Relaxed structures: Pnma GdScO3(100) on Ibam SiS2(110)

2 cells of GdScO3(100) on 3 of SiS2(110), with [011] along [1-13]; the film is strained by +4.8% and +1.0% in the plane and −1.7% along its normal. The learned potential PET-MAD placed the film on the substrate, for up to three pairs of terminations. DFT then relaxed up to 6 Å on each side of the interface, with the rest of the substrate held and the rest of the film rigid, and the same atoms of each slab alone.

The interface (28 Gd, 84 O, 48 S, 28 Sc and 24 Si atoms), relaxed in r2SCAN+rVV10:
212
Lattice="-8.2868 -5.5059 0 8.2868 -5.5059 0 0 0 51.2" pbc="T T F"
S -0.003 -8.382 6.621
S -2.765 -2.876 6.621
S 2.76 -2.876 6.621
S -2.766 -6.486 7.854
S 2.758 -6.486 7.854
S -0.004 -0.981 7.854
Si -4.148 -8.07 8.217
Si -1.383 -8.069 8.216
Si 1.377 -8.07 8.217
Si 4.142 -8.069 8.216
Si -1.386 -2.564 8.217
Si 1.38 -2.564 8.216
S -5.526 -4.154 8.555
S -0.002 -4.154 8.555
S 5.523 -4.154 8.555
S -0.003 -7.75 9.809
S -2.766 -2.244 9.809
S 2.759 -2.244 9.809
S -2.762 -5.739 11.494
S 2.762 -5.739 11.494
S 0 -0.233 11.494
S -5.524 -3.794 12.637
S 0 -3.793 12.637
S 5.524 -3.793 12.637
Si -6.906 -5.358 13.072
Si -4.143 -5.358 13.072
Si -1.381 -5.358 13.072
Si 1.381 -5.358 13.072
Si 4.143 -5.358 13.072
Si 6.906 -5.358 13.072
S -5.524 -6.922 13.507
S 0 -6.922 13.507
S 5.524 -6.922 13.507
S 0 -10.482 14.65
S -2.762 -4.976 14.65
S 2.762 -4.976 14.65
S -2.762 -8.566 16.304
S 2.762 -8.566 16.304
S 0 -3.06 16.304
S -5.524 -6.621 17.448
S 0 -6.621 17.448
S 5.524 -6.621 17.448
Si -4.143 -8.185 17.882
Si -1.381 -8.185 17.882
Si 1.381 -8.185 17.882
Si 4.143 -8.185 17.882
Si -1.381 -2.679 17.882
Si 1.381 -2.679 17.882
S 0 -9.749 18.317
S -2.762 -4.243 18.317
S 2.762 -4.243 18.317
S -2.765 -7.806 19.46
S 2.765 -7.807 19.46
S 0 -2.295 19.463
S 0.016 -5.942 20.928
S -5.715 -5.747 21.306
S 5.748 -5.743 21.305
S -2.71 -3.912 22.156
S 2.74 -3.911 22.151
Si -1.356 -5.536 22.517
Si 1.389 -5.537 22.516
Si -4.109 -5.427 22.659
Si 4.143 -5.422 22.657
S 0.019 -9.301 22.825
S -2.785 -7.053 22.98
S 2.822 -7.051 22.982
Si -6.906 -5.415 23.061
Si 6.938 -5.411 23.06
S 0.014 -1.446 23.607
S 0.018 -5.173 24.085
S -5.288 -5.019 24.417
S 5.321 -5.012 24.413
O -1.931 -7.479 26.218
O 1.926 -7.482 26.213
O -1.888 -2.054 26.215
O 1.884 -2.054 26.215
O -0.004 -10.039 26.666
Gd -4.179 -6.824 26.883
Gd 4.169 -6.823 26.878
O -0.004 -4.546 26.895
Sc -1.971 -9.297 27.045
Sc 1.965 -9.299 27.044
Sc -1.951 -3.829 27.115
Sc 1.944 -3.832 27.113
Gd 0.001 -6.753 27.237
O -4.147 -3.443 27.24
O 4.139 -3.448 27.237
Gd -0.001 -1.196 27.182
O -5.661 -5.552 28.131
O 5.65 -5.55 28.129
O -2.689 -5.557 28.157
O 2.676 -5.563 28.157
O 1.499 -8.408 28.748
O -1.511 -8.407 28.753
O -1.565 -2.925 28.81
O 1.561 -2.929 28.807
O -0.003 -6.051 29.494
Gd -4.147 -4.138 29.484
Gd 4.137 -4.138 29.482
O -0.003 -0.53 29.451
Sc -6.243 -6.694 29.805
Sc -2.059 -6.694 29.798
Sc 2.053 -6.7 29.806
Sc 6.237 -6.688 29.798
O -4.146 -7.388 29.997
O 4.139 -7.388 29.999
Gd -0.006 -9.341 30.163
Gd -0.004 -3.85 30.162
O -5.63 -5.095 30.975
O -2.653 -5.084 30.973
O 2.663 -5.102 30.981
O 5.64 -5.075 30.965
O -1.489 -7.804 31.496
O 1.447 -7.838 31.478
O -1.489 -2.298 31.496
O 1.447 -2.333 31.478
O 0.005 -10.19 32.332
Gd -4.129 -6.578 32.304
Gd 4.158 -6.578 32.304
O 0.005 -4.684 32.332
Sc -2.072 -9.472 32.629
Sc 2.073 -9.469 32.629
Sc -2.072 -3.966 32.629
Sc 2.073 -3.963 32.629
O -4.152 -3.248 32.925
O 4.135 -3.248 32.925
Gd -0.015 -6.855 32.952
Gd -0.015 -1.349 32.952
O -5.588 -5.596 33.781
O -2.652 -5.635 33.76
O 2.699 -5.596 33.781
O 5.635 -5.635 33.76
O -1.448 -8.353 34.3
O 1.491 -8.387 34.319
O 1.491 -2.881 34.319
O -1.447 -2.847 34.3
Gd -4.158 -4.106 35.129
Gd 4.129 -4.106 35.129
O -0.009 -6.003 35.153
O -0.008 -0.497 35.153
Sc -2.07 -6.72 35.45
Sc 6.216 -6.719 35.45
Sc -6.213 -6.72 35.45
Sc 2.074 -6.72 35.45
O -4.138 -7.438 35.746
O 4.149 -7.438 35.746
Gd 0.015 -9.331 35.775
Gd 0.015 -3.825 35.775
O -2.698 -5.089 36.602
O 5.589 -5.089 36.602
O -5.633 -5.049 36.583
O 2.653 -5.049 36.583
O -1.489 -7.804 37.14
O 1.447 -7.838 37.122
O -1.489 -2.298 37.14
O 1.447 -2.333 37.122
Gd -4.129 -6.578 37.947
Gd 4.158 -6.578 37.947
O 0.005 -10.19 37.976
O 0.005 -4.684 37.976
Sc -2.072 -9.472 38.273
Sc 2.073 -9.469 38.273
Sc -2.072 -3.966 38.273
Sc 2.073 -3.963 38.273
Gd -0.015 -6.855 38.596
O -4.152 -3.248 38.569
O 4.135 -3.248 38.569
Gd -0.015 -1.349 38.596
O -5.588 -5.596 39.424
O -2.652 -5.635 39.404
O 2.699 -5.596 39.424
O 5.635 -5.635 39.404
O -1.466 -8.35 39.91
O 1.454 -8.321 39.897
O -1.466 -2.845 39.91
O 1.454 -2.815 39.897
Gd -4.142 -4.104 40.73
Gd 4.145 -4.104 40.73
O -0.004 -6.026 40.881
O -0.004 -0.52 40.881
Sc -2.099 -6.756 41.086
Sc 6.188 -6.756 41.086
Sc -6.185 -6.745 41.083
Sc 2.102 -6.745 41.083
Gd 0.014 -9.282 41.405
O -4.146 -7.433 41.442
O 4.141 -7.433 41.442
Gd 0.014 -3.776 41.405
O -5.672 -4.993 42.08
O -2.651 -5.026 42.101
O 2.615 -4.993 42.08
O 5.636 -5.026 42.101
O -1.462 -7.911 42.712
O 1.462 -7.902 42.707
O -1.462 -2.405 42.712
O 1.462 -2.396 42.707
O 0.003 -10.008 43.623
O 0.003 -4.502 43.623
Gd -4.129 -6.775 43.705
Gd 4.157 -6.775 43.705
Sc -6.082 -4.153 43.805
Sc -2.193 -4.16 43.805
Sc 2.205 -4.153 43.805
Sc 6.094 -4.16 43.805
Gd 0.005 -6.611 43.888
Gd 0.005 -1.105 43.888
O -4.136 -3.411 44.139
O 4.151 -3.411 44.139
O -6.06 -5.983 44.607
O -2.204 -5.986 44.619
O 2.227 -5.983 44.607
O 6.083 -5.986 44.619

The strained slab of Pnma GdScO3(100) alone (28 Gd, 84 O and 28 Sc atoms), relaxed in r2SCAN+rVV10:
140
Lattice="-8.2868 -5.5059 0 8.2868 -5.5059 0 0 0 32" pbc="T T F"
O -1.934 -7.512 6.798
O 1.93 -7.514 6.793
O -1.934 -2.007 6.797
O 1.928 -2.007 6.794
O -0.005 -10.057 7.305
O -0.004 -4.551 7.305
Gd -4.149 -6.869 7.521
Gd 4.138 -6.869 7.519
Sc -1.95 -9.328 7.619
Sc 1.942 -9.33 7.617
Sc -1.949 -3.822 7.619
Sc 1.942 -3.824 7.617
Gd 0.001 -6.729 7.748
Gd -0.001 -1.223 7.747
O -4.148 -3.506 7.768
O 4.138 -3.507 7.767
O -5.651 -5.557 8.717
O -2.65 -5.554 8.716
O 2.636 -5.558 8.717
O 5.637 -5.554 8.715
O -1.534 -8.435 9.329
O 1.52 -8.434 9.323
O -1.532 -2.928 9.329
O 1.522 -2.93 9.325
O -0.004 -6.056 10.022
Gd -4.148 -4.171 10.027
Gd 4.138 -4.17 10.027
O -0.004 -0.55 10.022
Sc -2.043 -6.707 10.349
Sc 6.244 -6.707 10.349
Sc -6.25 -6.713 10.357
Sc 2.037 -6.713 10.357
O -4.148 -7.402 10.498
O 4.139 -7.402 10.499
Gd -0.006 -9.363 10.709
Gd -0.006 -3.856 10.709
O -5.621 -5.128 11.539
O -2.657 -5.108 11.53
O 2.666 -5.127 11.539
O 5.63 -5.108 11.53
O 1.446 -7.862 12.028
O -1.49 -7.828 12.046
O 1.446 -2.356 12.028
O -1.49 -2.322 12.046
O 0.005 -10.214 12.882
Gd -4.13 -6.602 12.854
Gd 4.157 -6.602 12.854
O 0.005 -4.708 12.882
Sc -2.073 -9.496 13.179
Sc 2.073 -9.493 13.179
Sc -2.073 -3.99 13.179
Sc 2.073 -3.987 13.179
Gd -0.016 -6.879 13.502
O -4.152 -3.272 13.476
O 4.135 -3.272 13.476
Gd -0.016 -1.373 13.502
O -2.652 -5.659 14.31
O 5.634 -5.659 14.31
O -5.589 -5.62 14.331
O 2.698 -5.62 14.331
O -1.448 -8.377 14.85
O -1.448 -2.871 14.85
O 1.49 -8.411 14.869
O 1.49 -2.905 14.869
O -0.009 -6.027 15.703
Gd -4.159 -4.13 15.679
Gd 4.128 -4.13 15.679
O -0.009 -0.521 15.703
Sc -6.214 -6.744 16
Sc -2.071 -6.743 16
Sc 2.073 -6.744 16
Sc 6.216 -6.743 16
Gd 0.014 -9.355 16.325
O -4.139 -7.462 16.296
O 4.148 -7.462 16.296
Gd 0.014 -3.849 16.325
O -5.634 -5.073 17.133
O 2.653 -5.073 17.133
O -2.698 -5.113 17.152
O 5.588 -5.113 17.152
O 1.446 -7.862 17.672
O -1.49 -7.828 17.69
O 1.446 -2.356 17.672
O -1.49 -2.322 17.69
O 0.005 -10.214 18.526
Gd -4.13 -6.602 18.497
Gd 4.157 -6.602 18.497
O 0.005 -4.708 18.526
Sc -2.073 -9.496 18.823
Sc 2.073 -9.493 18.823
Sc -2.073 -3.99 18.823
Sc 2.073 -3.987 18.823
Gd -0.016 -6.879 19.146
O -4.152 -3.272 19.119
O 4.135 -3.272 19.119
Gd -0.016 -1.373 19.146
O -2.652 -5.659 19.954
O 5.634 -5.659 19.954
O -5.589 -5.62 19.974
O 2.698 -5.62 19.974
O 1.453 -8.345 20.447
O 1.453 -2.839 20.447
O -1.467 -8.374 20.46
O -1.467 -2.868 20.46
Gd -4.142 -4.128 21.28
Gd 4.144 -4.128 21.28
O -0.005 -6.05 21.431
O -0.005 -0.544 21.431
Sc -6.186 -6.769 21.633
Sc -2.099 -6.78 21.636
Sc 2.101 -6.769 21.633
Sc 6.188 -6.78 21.636
Gd 0.013 -9.306 21.955
O -4.147 -7.457 21.992
O 4.14 -7.457 21.992
Gd 0.013 -3.8 21.955
O -5.673 -5.017 22.63
O 2.614 -5.017 22.63
O -2.652 -5.05 22.651
O 5.635 -5.05 22.651
O -1.463 -7.935 23.262
O 1.462 -7.926 23.258
O -1.462 -2.429 23.262
O 1.462 -2.42 23.258
O 0.003 -10.032 24.173
O 0.003 -4.526 24.173
Gd -4.13 -6.799 24.255
Gd 4.157 -6.799 24.255
Gd 0.004 -6.635 24.438
Sc -6.083 -4.177 24.355
Sc -2.193 -4.184 24.355
Sc 2.204 -4.177 24.355
Sc 6.094 -4.184 24.355
Gd 0.004 -1.129 24.438
O -4.137 -3.435 24.689
O 4.15 -3.435 24.689
O -6.06 -6.007 25.157
O -2.205 -6.009 25.169
O 2.227 -6.007 25.157
O 6.082 -6.009 25.169
